Relaxed structures: amorphous SiO2/HfO2 with an oxide layer of 75% Gd and 25% P

Each slab has the added oxide between SiO2 below and HfO2 above. Learned potentials melted, quenched and relaxed it. DFT then relaxed only its middle, for up to 12 steps.

A slab (Gd6Hf24O110P2Si24), relaxed in r2SCAN:
166
Lattice="10.5 0 0 0 10.5 0 0 0 30" pbc="T T F"
O 8.274 3.358 5.412
O 6.327 1.685 5.493
O 5.627 4.313 5.727
O 10.084 5.055 5.821
O 4.597 10.316 5.853
O 1.891 0.118 5.952
Si 6.782 3.162 5.984
O 0.167 2.249 6.126
Si 9.652 3.538 6.268
O 1.067 7.062 6.274
O 9.02 7.674 6.293
O 9.786 10.264 6.253
Si 5.993 0.391 6.421
O 7.184 9.766 6.355
O 3.271 8.268 6.493
O 3.303 5.57 6.568
Si 10.114 6.482 6.631
Si 3.222 9.884 6.573
Si 0.534 0.724 6.655
Si 8.67 9.215 6.784
Si 4.653 4.762 6.993
Si 2.508 6.942 6.985
O 6.888 3.154 7.612
O 4.352 3.371 7.829
O 5.704 0.952 7.945
O 9.363 3.619 7.851
O 5.41 5.811 7.959
O 3.261 10.345 8.125
O 9.987 6.098 8.223
O 0.81 0.624 8.285
Si 5.638 2.513 8.418
O 8.748 9.251 8.405
O 2.224 7.022 8.578
Si 9.175 4.836 8.89
O 6.569 7.898 8.903
Si 2.168 0.381 9.175
O 7.698 5.417 9.154
Si 6.348 6.304 9.159
O 2.19 4.671 9.489
Si 7.729 8.816 9.549
O 2.687 1.899 9.622
O 5.926 2.925 9.963
Si 1.969 6.251 10.001
O 9.636 4.174 10.309
Si 2.557 3.345 10.359
O 5.626 5.652 10.476
O 1.617 10.135 10.489
O 7.593 10.179 10.482
O 0.538 6.569 10.637
O 10.107 1.475 10.909
Si 5.422 4.1 11.011
O 8.187 8.021 10.97
O 3.872 3.696 11.206
O 3.025 6.608 11.224
Si 10.285 3.022 11.265
O 1.354 3.277 11.447
Si 0.534 0.24 11.583
P 8.312 9.452 11.724
O 9.835 9.601 11.723
Gd 10.108 5.962 12.442
O 6.117 4.043 12.47
O 9.603 3.599 12.663
O 1.175 0.612 12.942
Si 2.89 6.469 12.866
O 7.621 9.809 12.957
O 1.6 5.516 13.267
O 4.116 5.452 13.399
O 8.986 7.337 13.6
O 6.621 6.306 13.713
Si 5.678 5.001 13.758
O 2.792 7.773 13.765
O 9.237 1.723 14.236
P 9.693 3.163 14.231
O 0.66 3.187 14.607
Si 7.733 7.107 14.581
O 3.245 1.9 14.669
Gd 2.773 4.023 14.825
O 8.828 4.163 14.91
Gd 7.665 0.359 15.062
Gd 0.829 0.705 15.156
O 5.634 4.317 15.185
O 7.072 8.467 15.237
O 5.334 0.071 15.468
O 9.678 9.7 15.612
Si 3.903 0.849 15.711
O 2.797 10.126 15.819
Gd 2.219 7.982 15.899
O 8.198 6.459 16.011
O 2.744 5.63 16.309
O 7.346 2.131 16.565
Gd 7.39 4.326 16.812
Hf 5.721 8.912 16.845
O 0.278 7.47 16.939
Hf 8.843 8.361 16.872
O 0.9 1.692 17.04
O 4.195 1.757 17.038
O 4.242 7.483 17.016
O 7.55 10.069 17.079
Si 3.671 6.024 17.611
O 4.72 4.854 18.025
O 6.817 7.888 18.06
Hf 6.779 1.157 18.203
O 9.535 3.493 18.474
O 2.108 9.055 18.47
O 5.415 10.058 18.504
O 2.113 3.771 18.589
Hf 3.896 2.779 18.684
O 9.482 8.74 18.717
Hf 0.622 2.33 18.793
O 2.625 6.391 18.85
O 7.594 5.29 18.878
Hf 0.749 7.701 18.896
O 5.887 2.796 19.019
O 8.208 0.958 19.466
O 2.894 1.381 19.577
O 0.425 0.694 19.939
O 0.266 6.026 19.939
Hf 5.837 8.469 19.908
Hf 9.162 4.659 20.008
O 5.383 6.603 20.036
Hf 5.926 4.739 20.074
Hf 2.045 4.939 20.241
Hf 2.327 10.091 20.162
Hf 9.278 10.049 20.256
O 3.95 3.972 20.547
O 0.553 3.605 20.679
O 0.634 8.804 20.694
O 7.594 8.865 20.722
O 3.995 9.008 20.681
O 7.567 3.77 20.821
O 2.289 4.915 22.336
O 5.79 4.919 22.337
O 9.282 4.919 22.338
O 2.289 10.163 22.331
O 5.79 10.167 22.332
O 9.28 10.168 22.332
O 2.292 2.388 22.526
O 5.794 2.39 22.532
O 9.292 2.392 22.53
O 2.292 7.637 22.528
O 5.792 7.64 22.532
O 9.29 7.64 22.53
Hf 0.542 3.503 22.818
Hf 4.042 3.504 22.818
Hf 7.542 3.508 22.821
Hf 0.542 8.752 22.814
Hf 4.043 8.753 22.815
Hf 7.541 8.757 22.818
Hf 2.292 0.916 23.914
Hf 5.793 0.917 23.918
Hf 9.291 0.918 23.916
Hf 2.292 6.167 23.918
Hf 5.793 6.168 23.922
Hf 9.29 6.169 23.921
O 0.543 2.063 24.343
O 4.041 2.063 24.344
O 7.543 2.065 24.344
O 0.54 4.873 24.289
O 4.042 4.872 24.291
O 7.539 4.875 24.299
O 0.542 7.315 24.344
O 4.041 7.315 24.345
O 7.543 7.316 24.346
O 0.539 10.122 24.284
O 4.041 10.122 24.286
O 7.54 10.124 24.294

A slab (Gd6Hf24O110P2Si24), relaxed in r2SCAN:
166
Lattice="10.5 0 0 0 10.5 0 0 0 30" pbc="T T F"
O 10.432 10.447 5.27
O 2.629 0.649 5.371
O 0.204 5.222 5.368
O 7.85 9.579 5.393
O 0.784 2.546 5.548
O 2.8 4.302 5.488
O 5.471 4.987 5.6
O 8.093 5.905 5.559
O 9.876 7.841 5.721
O 6.049 7.687 5.752
O 5.212 10.276 5.767
Si 1.084 0.961 5.851
Si 1.238 4.073 5.949
Si 9.383 9.387 5.963
O 4.524 2.376 6.083
Si 6.55 6.152 6.066
Si 9.622 6.257 6.068
Si 4.026 0.804 6.239
Si 4.257 4.004 6.183
Si 6.425 9.243 6.151
O 1.032 0.646 7.439
O 1.184 4.244 7.561
O 9.28 9.691 7.568
O 4.113 4.438 7.74
O 6.723 6.075 7.66
O 9.85 6.064 7.687
O 3.598 0.367 7.773
O 6.734 9.429 7.753
Si 8.024 10.09 8.517
Si 2.177 0.593 8.561
O 7.815 1.216 8.607
Si 0.467 5.274 8.581
O 5.628 2.714 8.887
O 2.231 2.095 9.126
Si 4.804 4.069 9.144
O 1.405 6.412 9.236
Si 6.56 6.404 9.239
Si 6.816 1.927 9.732
O 5.663 7.688 9.684
O 1.857 10.042 9.733
O 10.491 4.298 9.794
O 5.777 5.135 9.829
O 8.218 9.393 9.942
O 7.916 6.505 10.105
O 6.029 0.617 10.336
O 3.634 3.981 10.261
Si 2.78 2.652 10.509
Si 1.866 6.731 10.744
O 3.449 6.875 10.77
O 7.446 2.757 10.954
Si 4.707 7.855 10.985
O 4.256 9.402 11.084
O 3.718 1.542 11.184
Si 1.303 9.694 11.233
Si 4.801 0.386 11.328
O 1.218 8.078 11.31
Si 0.247 4.233 11.421
Si 8.861 9.442 11.399
O 10.251 10.249 11.354
O 1.54 3.006 11.451
O 1.422 5.479 11.723
Si 8.404 6.505 11.654
O 9.439 5.289 11.779
O 9.02 7.952 11.978
O 5.315 7.438 12.412
O 7.88 10.202 12.416
O 2.014 10.383 12.463
O 10.233 3.34 12.759
O 5.369 0.599 12.876
Gd 7.997 3.768 12.916
O 7.408 6.038 12.858
Gd 1.145 1.582 13.435
Si 6.86 0.239 13.481
O 3.04 2.717 13.763
Gd 2.218 4.759 13.778
O 5.815 4.356 13.899
Hf 5.601 6.318 13.98
O 7.337 1.682 14.062
Gd 5.034 2.444 14.535
O 3.702 6.088 14.529
O 6.557 9.717 14.684
O 10.077 1.105 15.026
O 1.007 6.136 14.955
O 4.112 8.528 14.957
O 8.807 3.762 15.173
O 0.859 8.796 15.315
O 1.436 3.515 15.643
Hf 2.375 7.526 15.671
Si 5.459 8.989 15.652
O 6.308 7.449 15.825
O 2.026 1.042 15.866
Hf 8.397 1.99 15.947
Gd 10.171 5.098 16.296
P 2.316 2.471 16.358
O 3.815 2.759 16.387
Hf 0.345 10.315 16.386
O 6.386 2.274 16.467
O 8.547 6.601 16.603
O 8.876 0.144 16.982
O 5.348 9.731 17.022
P 7.212 7.021 17.144
O 2.547 8.785 17.25
O 2.23 6.11 17.427
O 6.433 5.83 17.694
O 1.865 2.567 17.822
O 8.857 2.689 17.831
O 7.273 8.131 18.165
Hf 5.585 2.371 18.261
O 0.484 0.39 18.445
O 0.018 4.641 18.593
O 4.117 1.042 18.802
O 4.212 4.155 18.793
Hf 2.042 4.547 18.82
O 0.359 7.879 18.808
Hf 8.87 0.802 18.917
O 6.818 0.911 18.912
Hf 2.425 7.778 18.888
O 4.507 7.287 19.129
Gd 5.476 9.486 19.107
Hf 2.19 0.999 19.348
O 6.799 3.792 19.252
Hf 8.842 3.909 19.549
Hf 5.446 5.487 19.451
O 2.535 9.581 20.038
O 2.184 2.831 20.137
O 2.27 6.053 20.055
Hf 9.54 7.874 20.135
O 8.579 9.636 20.17
O 9.202 2.203 20.333
O 8.497 6.153 20.284
O 6.122 8.273 21.395
O 5.981 5.141 21.48
O 0.691 7.879 21.577
O 1.021 0.812 21.724
O 6.258 1.025 21.835
O 0.945 4.549 21.755
O 3.524 4.528 21.837
O 3.446 7.99 21.778
O 3.463 0.872 21.923
Hf 2.623 2.736 22.064
O 8.718 4.229 22.127
Hf 2.417 6.191 22.083
Hf 2.335 9.687 22.147
Hf 7.45 9.685 22.07
Hf 7.659 6.055 22.254
O 8.694 8.081 22.298
O 8.769 0.597 22.723
Hf 7.571 2.534 23.213
Hf 4.933 7.963 23.192
Hf 10.297 4.414 23.311
Hf 5.053 4.664 23.346
Hf 10.355 7.756 23.349
Hf 4.985 0.777 23.444
Hf 0.03 1.077 23.444
O 4.21 2.741 23.515
O 1.294 2.74 23.59
O 6.282 6.493 23.628
O 6.228 9.5 23.64
O 1.103 6.167 23.652
O 3.79 6.281 23.681
O 9.163 6.107 23.771
O 3.679 9.624 23.753
O 0.702 9.651 23.797
O 6.742 4.02 24.132
O 9.381 2.686 24.152
O 6.511 1.467 24.452

A slab (Gd6Hf24O110P2Si24), relaxed in r2SCAN:
166
Lattice="10.5 0 0 0 10.5 0 0 0 30" pbc="T T F"
O 8.019 7.15 5.431
O 6.321 9.27 5.537
O 5.318 6.712 5.683
O 4.869 4.063 5.824
O 8.17 0.663 5.887
Si 6.573 7.713 6.009
O 5.598 1.404 6.059
O 0.346 6.641 6.079
O 3.066 2.214 6.237
Si 6.651 0.181 6.323
O 2.818 5.676 6.33
Si 4.449 5.534 6.424
O 0.367 1.914 6.475
Si 9.285 6.987 6.47
Si 4.62 2.615 6.556
O 8.524 3.012 6.656
Si 9.27 1.555 6.752
O 1.88 10.378 6.802
Si 1.857 1.486 7.034
Si 1.638 6.504 7.08
O 9.398 8.479 7.122
O 8.886 5.684 7.352
O 2.342 7.92 7.4
O 6.735 7.722 7.629
Si 8.494 4.187 7.768
O 6.513 10.289 7.921
O 4.791 5.529 8.019
Si 1.972 9.331 8.035
O 9.37 0.597 8.075
O 4.869 2.918 8.158
Si 9.541 9.507 8.378
O 7.057 4.287 8.469
O 1.124 5.967 8.547
O 2.27 1.735 8.621
Si 6.81 8.898 8.739
O 9.59 3.572 8.796
Si 5.484 4.293 8.813
O 0.569 9.319 8.871
O 3.149 9.835 9.027
O 8.328 9.028 9.352
Si 3.1 0.775 9.727
O 5.796 8.851 10.011
Si 1.165 6.16 10.156
O 4.62 0.755 10.371
Si 9.933 3.67 10.367
O 5.039 4.46 10.361
O 2.706 5.835 10.608
O 0.586 7.564 10.68
O 0.193 5.031 10.767
O 0.413 2.524 10.925
O 2.218 0.789 11.072
O 8.536 3.601 11.142
Si 5.247 9.926 11.12
Si 3.688 4.722 11.23
O 2.913 3.312 11.378
Si 1.777 2.202 11.705
O 6.501 10.473 11.98
O 4.296 9.198 12.231
O 8.841 1.369 12.293
Si 0.469 8.095 12.253
O 2.052 7.905 12.61
Si 8.428 3.171 12.709
O 4.143 5.165 12.739
O 0.022 9.571 12.685
Si 7.446 0.835 12.903
O 10.151 6.952 13.024
O 6.932 2.41 13.174
O 1.688 2.01 13.312
O 7.878 4.671 13.317
Si 3.255 8.618 13.349
O 9.726 3.134 13.744
Gd 10.295 0.78 14.008
Si 3.419 5.727 14.141
Gd 9.896 5.345 14.23
O 3.837 7.31 14.235
O 7.874 0.176 14.309
O 1.893 5.125 14.324
O 2.762 9.674 14.478
Gd 6.228 4.066 14.575
O 4.842 2.088 14.796
Gd 2.554 2.995 15.061
O 4.225 4.799 15.223
O 8.306 7.633 15.172
O 5.311 10.195 15.819
O 7.7 5.253 15.886
P 5.101 1.208 16.012
O 0.771 2.229 16.091
Gd 7.783 9.634 16.166
P 8.196 6.626 16.293
O 9.816 0.035 16.377
Gd 3.222 9.392 16.535
O 6.384 1.696 16.727
O 3.716 1.354 16.772
O 9.656 6.424 16.839
O 7.249 7.286 17.323
O 3.403 7.441 17.294
Hf 0.053 1.36 17.655
O 1.811 10.377 18.334
O 7.842 10.14 18.423
O 8.758 2.159 18.524
O 1.625 2.428 18.643
O 1.53 5.149 18.629
O 4.975 0.039 18.685
O 5.022 2.657 18.734
Hf 6.794 1.427 18.833
O 8.478 5.037 18.807
Hf 10.252 6.213 18.85
O 5.065 5.616 18.875
Hf 3.079 6.519 18.934
Hf 3.366 1.475 18.976
Hf 6.956 6.404 19.189
O 1.138 7.641 19.23
O 8.87 7.521 19.54
O 6.493 8.106 20.106
O 3.446 8.154 20.087
Hf 1.594 9.355 20.102
Hf 1.522 3.786 20.246
Hf 5.022 4.022 20.243
Hf 8.357 9.322 20.154
O 6.873 2.791 20.332
Hf 8.709 3.634 20.266
Hf 4.996 9.387 20.29
O 3.312 2.803 20.517
O 10.236 10.097 20.477
O 10.387 2.696 20.588
O 3.215 0.141 20.658
O 6.757 0.146 20.692
O 3.247 5.294 20.703
O 10.309 5.253 20.659
O 6.752 5.262 20.797
O 1.516 4.129 22.347
O 5.012 4.131 22.349
O 8.521 4.133 22.349
O 1.512 9.38 22.342
O 5.022 9.382 22.343
O 8.516 9.383 22.342
O 1.52 1.409 22.53
O 5.015 1.409 22.535
O 8.518 1.409 22.535
O 1.518 6.655 22.54
O 5.017 6.657 22.537
O 8.515 6.658 22.538
Hf 3.266 0.291 22.821
Hf 6.766 0.292 22.823
Hf 10.268 0.29 22.822
Hf 3.266 5.538 22.832
Hf 6.765 5.541 22.829
Hf 10.266 5.539 22.832
Hf 1.519 2.873 23.928
Hf 5.016 2.874 23.93
Hf 8.52 2.874 23.928
Hf 1.516 8.124 23.926
Hf 5.017 8.126 23.926
Hf 8.516 8.129 23.927
O 10.27 1.724 24.349
O 3.262 4.165 24.306
O 6.767 4.168 24.3
O 10.271 4.167 24.306
O 3.264 9.415 24.289
O 6.769 9.421 24.298
O 10.266 9.419 24.297
O 3.266 1.721 24.355
O 6.766 1.727 24.351
O 3.269 6.975 24.358
O 6.765 6.978 24.355
O 10.265 6.977 24.355

A slab (Gd6Hf24O110P2Si24), relaxed in r2SCAN:
166
Lattice="10.5 0 0 0 10.5 0 0 0 30" pbc="T T F"
O 5.676 0.878 5.331
O 5.989 3.707 5.463
O 4.788 8.552 5.547
O 7.83 5.786 5.738
O 5.156 6.067 6.093
Si 5.198 10.013 6.15
Si 5.959 2.256 6.213
Si 6.423 5.077 6.239
O -0.001 6.681 6.186
O 2.629 6.923 6.225
Si 4.192 7.309 6.453
O 2.158 2.069 6.607
O 1.403 4.589 6.602
Si 8.938 6.659 6.593
O 8.448 8.192 6.586
O 8.978 0.225 6.821
O 7.445 2.252 6.836
O 3.774 10.405 6.819
Si 1.363 6.176 6.925
O 10.113 2.678 7.129
O 6.44 9.789 7.171
O 4.737 2.256 7.313
Si 1.163 3.161 7.289
Si 3.377 1.341 7.403
Si 8.837 1.728 7.433
Si 8.029 9.513 7.379
O 6.666 4.734 7.833
O 8.926 6.031 8.104
O 4.245 7.67 8.05
O 1.363 6.406 8.553
O 6.693 7.176 8.674
O 1.645 3.34 8.844
Si 7.486 5.762 8.787
O 2.813 1.052 8.9
O 8.643 1.626 9.041
O 8.263 9.516 8.989
O 0.378 0.612 9.329
Si 5.213 7.354 9.291
Si 1.56 1.768 9.613
O 0.065 8.542 9.736
Si 9.754 9.935 9.723
Si 1.218 7.383 9.898
O 5.178 8.73 10.131
O 7.66 5.242 10.272
O 4.646 6.183 10.272
O 6.321 0.965 10.401
Si 7.917 1.307 10.445
O 2.553 8.249 10.407
O 8.984 0.132 11.027
O 0.738 6.408 11.1
Si 3.906 8.814 11.147
O 1.713 1.951 11.201
O 8.066 2.336 11.676
O 4.094 10.354 11.651
Si 5.57 0.562 11.814
Si 4.346 6.165 11.919
Gd 7.352 4.414 12.16
O 2.876 5.656 12.319
O 4.35 7.778 12.342
O 1.362 10.154 12.48
O 5.487 5.32 12.608
Si 1.349 6.151 12.61
O 6.676 10.186 12.617
Si 1.571 1.263 12.672
O 5.259 1.914 12.708
O 9.459 9.029 13.059
O 1.276 7.628 13.332
Gd 8.718 0.833 13.355
O 0.226 1.818 13.412
O 0.643 5.038 13.512
Si 0.555 9.069 13.464
O 2.764 1.816 13.638
Gd 7.388 8.344 13.6
O 7.948 6.128 13.787
Si 4.34 1.869 14.094
O 8.616 3.63 14.091
Gd 0.327 3.45 14.935
Si 8.289 5.002 14.871
O 0.581 9.755 14.909
O 4.766 0.612 14.988
O 4.654 3.205 14.973
O 7.929 10.029 15.092
O 5.821 7.964 15.219
O 7.059 4.707 15.949
O 9.38 5.367 16.045
O 9.344 1.951 16.311
Gd 6.148 10.376 16.413
O 4.811 5.903 16.482
P 5.447 7.261 16.506
Gd 9.867 10.169 16.583
Hf 5.372 3.748 16.694
O 1.516 3.059 16.82
O 6.573 2.139 17.2
O 6.832 7.251 17.324
O 4.577 8.284 17.276
Hf 8.028 5.533 17.599
O 0.377 8.496 17.629
O 3.822 3.122 17.797
O 7.962 9.824 17.797
Hf 8.481 2.253 18.03
P 2.316 3.222 18.077
O 6.318 4.725 18.496
O 9.077 4.127 18.675
O 2.097 4.632 18.674
O 9.904 1.026 18.765
O 5.73 10.004 18.913
O 2.552 9.871 19.004
O 1.953 2.196 19.174
Hf 7.5 8.534 19.163
O 8.316 6.599 19.307
Hf 4.173 8.66 19.259
Hf 0.892 8.492 19.395
O 2.763 7.322 19.693
O 9.394 8.898 19.816
O 5.735 7.407 19.902
O 7.669 1.64 19.986
O 0.417 6.667 20.215
Hf 5.912 5.472 20.327
Hf 9.268 0.267 20.448
Hf 2.615 0.771 20.441
Hf 9.456 5.274 20.43
Hf 2.204 5.544 20.417
Hf 5.918 0.752 20.492
O 4.3 1.811 20.485
O 4.117 4.824 20.871
O 0.751 10.139 20.919
O 0.628 4.305 21.011
O 7.601 4.623 21.026
O 7.439 9.739 20.952
O 4.165 9.788 20.997
O 2.377 0.516 22.592
O 5.877 0.52 22.593
O 9.37 0.521 22.593
O 2.378 5.766 22.591
O 5.876 5.769 22.591
O 9.37 5.77 22.592
O 2.382 3.241 22.783
O 5.882 3.243 22.789
O 9.382 3.245 22.789
O 2.383 8.491 22.784
O 5.883 8.494 22.789
O 9.381 8.495 22.789
Hf 0.632 4.357 23.075
Hf 4.132 4.358 23.076
Hf 7.63 4.36 23.078
Hf 0.632 9.607 23.076
Hf 4.133 9.608 23.077
Hf 7.631 9.611 23.08
Hf 2.382 1.771 24.175
Hf 5.882 1.773 24.178
Hf 9.381 1.774 24.178
Hf 2.382 7.02 24.174
Hf 5.882 7.021 24.177
Hf 9.381 7.024 24.177
O 0.629 0.478 24.545
O 4.132 0.478 24.548
O 0.629 5.728 24.544
O 4.131 5.727 24.547
O 7.627 0.481 24.553
O 0.634 2.919 24.602
O 4.13 2.92 24.603
O 7.633 2.923 24.604
O 7.627 5.73 24.55
O 0.634 8.169 24.601
O 4.131 8.169 24.603
O 7.633 8.172 24.605

A slab (Gd6Hf24O110P2Si24), relaxed in r2SCAN:
166
Lattice="10.5 0 0 0 10.5 0 0 0 29" pbc="T T F"
O 1.223 1.496 5.103
O 0.797 4.043 5.096
O 8.543 4.627 5.072
O 10.306 6.548 5.094
O 5.775 4.204 5.333
O 3.434 2.932 5.388
O 0.224 9.252 5.432
Si 10.056 5 5.577
Si 1.808 2.898 5.712
Si 1.114 0.074 5.885
Si 7.151 4.893 5.896
O 6.842 6.506 5.928
O 2.092 7.518 5.924
O 2.669 10.062 5.938
Si 0.482 7.724 5.976
O 4.549 8.046 6.234
Si 4.738 3.371 6.29
Si 3.081 8.616 6.572
Si 5.918 7.465 6.865
O 5.706 2.26 7.061
O 10.038 4.964 7.208
O 0.391 0.531 7.253
O 1.788 3.089 7.35
O 7.397 4.171 7.343
O 6.677 8.809 7.347
O 8.363 1.619 7.438
O 4.088 4.281 7.487
O 0.072 7.45 7.552
Si 7.131 2.637 7.827
Si 9.507 0.617 8.06
O 2.691 8.867 8.137
Si 2.647 4.184 8.222
O 1.87 5.605 8.212
Si 0.286 5.98 8.232
O 5.611 6.534 8.158
O 8.942 9.605 8.165
Si 7.537 9.067 8.693
O 6.975 2.577 9.4
O 4.633 1.475 9.549
O 7.612 7.658 9.542
O 9.72 1.128 9.593
Si 6.37 6.462 9.625
Si 2.627 9.6 9.607
O 6.741 10.148 9.588
O 2.275 0.722 9.689
O 2.855 3.505 9.667
O 10.342 6.022 9.771
O 7.131 5.108 10.018
Si 5.315 0.155 10.191
Si 3.166 1.988 10.193
O 4.188 9.495 10.168
O 1.463 8.87 10.396
Si 7.292 3.606 10.601
Gd 10.06 8.051 10.607
O 5.339 6.708 10.795
O 8.851 3.412 10.941
Si 9.851 2.062 10.981
O 0.808 2.691 11.109
O 5.772 0.606 11.717
Gd 1.084 4.91 11.736
O 3.638 2.201 11.753
O 6.237 3.184 11.761
O 2.976 6 11.766
O 9.18 1.191 12.188
Si 4.449 6.441 12.151
Si 5.162 2.087 12.338
O 0.169 7.061 12.477
O 8.867 8.79 12.511
O 4.766 7.875 12.918
Gd 7.655 0.018 13.04
O 5.058 5.301 13.188
Si 9.962 8.069 13.527
O 0.55 4.242 13.621
O 5.225 1.861 13.89
O 2.837 9.062 13.963
O 0.405 9.354 14.044
Si 4.2 8.207 14.413
O 1.876 0.797 14.756
Si 5.045 5.497 14.822
O 9.276 7.423 14.812
P 1.726 9.787 14.766
O 3.946 6.719 15.076
Gd 0.121 3.066 15.172
O 6.507 6.141 15.219
O 7.828 10.325 15.221
O 5.105 9.132 15.341
Gd 3.987 2.055 15.744
O 4.825 4.165 15.697
O 8.591 2.052 15.928
Hf 8.158 6.458 16.093
O 1.77 9.199 16.149
P 7.622 0.94 16.246
O 9.229 4.769 16.25
O 1.939 3.235 16.4
O 6.128 1.212 16.464
O 7.889 8.011 17.502
Gd 5.55 9.35 17.49
O 3.687 0.261 17.748
O 7.955 0.304 17.696
O 4.128 2.849 17.924
O 7.364 5.526 17.924
O 3.772 8.115 17.857
O 0.407 0.067 18.028
O 0.379 7.973 17.982
O 7.366 3.024 18.137
Hf 2.368 4.13 18.111
O 3.99 5.387 18.071
Hf 9.046 4.221 18.197
O 0.512 5.028 18.17
Hf 2.158 9.256 18.163
Hf 5.667 4.116 18.377
Hf 9.342 9.221 18.359
O 9.511 2.557 19.226
Hf 3.978 1.41 19.401
O 2.084 2.566 19.363
Hf 3.955 6.849 19.45
O 5.778 7.891 19.39
Hf 0.51 1.324 19.542
Hf 7.387 1.497 19.481
Hf 0.519 6.612 19.502
Hf 7.421 6.836 19.515
O 5.783 0.189 19.669
O 2.158 7.863 19.73
O 5.656 2.667 19.841
O 9.165 7.885 19.83
O 2.268 0.06 19.933
O 9.123 5.343 19.903
O 9.13 0.086 19.961
O 2.25 5.366 19.96
O 5.771 5.382 19.966
O 0.454 1.249 21.581
O 3.96 1.245 21.575
O 7.465 1.246 21.576
O 0.463 6.501 21.589
O 3.97 6.5 21.581
O 7.464 6.499 21.584
O 0.461 3.975 21.779
O 3.964 3.972 21.766
O 7.463 3.971 21.775
O 0.459 9.221 21.781
O 3.96 9.22 21.774
O 7.463 9.218 21.777
Hf 2.214 5.091 22.065
Hf 5.714 5.089 22.063
Hf 9.211 5.09 22.071
Hf 2.21 10.338 22.064
Hf 5.712 10.334 22.058
Hf 9.21 10.338 22.065
Hf 0.46 2.502 23.165
Hf 3.962 2.503 23.157
Hf 7.461 2.498 23.162
Hf 0.461 7.754 23.175
Hf 3.963 7.751 23.168
Hf 7.462 7.751 23.171
O 2.21 1.21 23.532
O 5.713 1.206 23.527
O 9.207 1.207 23.538
O 2.22 6.459 23.54
O 5.713 6.456 23.541
O 9.211 6.458 23.547
O 5.709 3.648 23.588
O 9.209 3.65 23.595
O 2.215 3.651 23.587
O 2.211 8.902 23.595
O 5.711 8.9 23.591
O 9.209 8.902 23.599
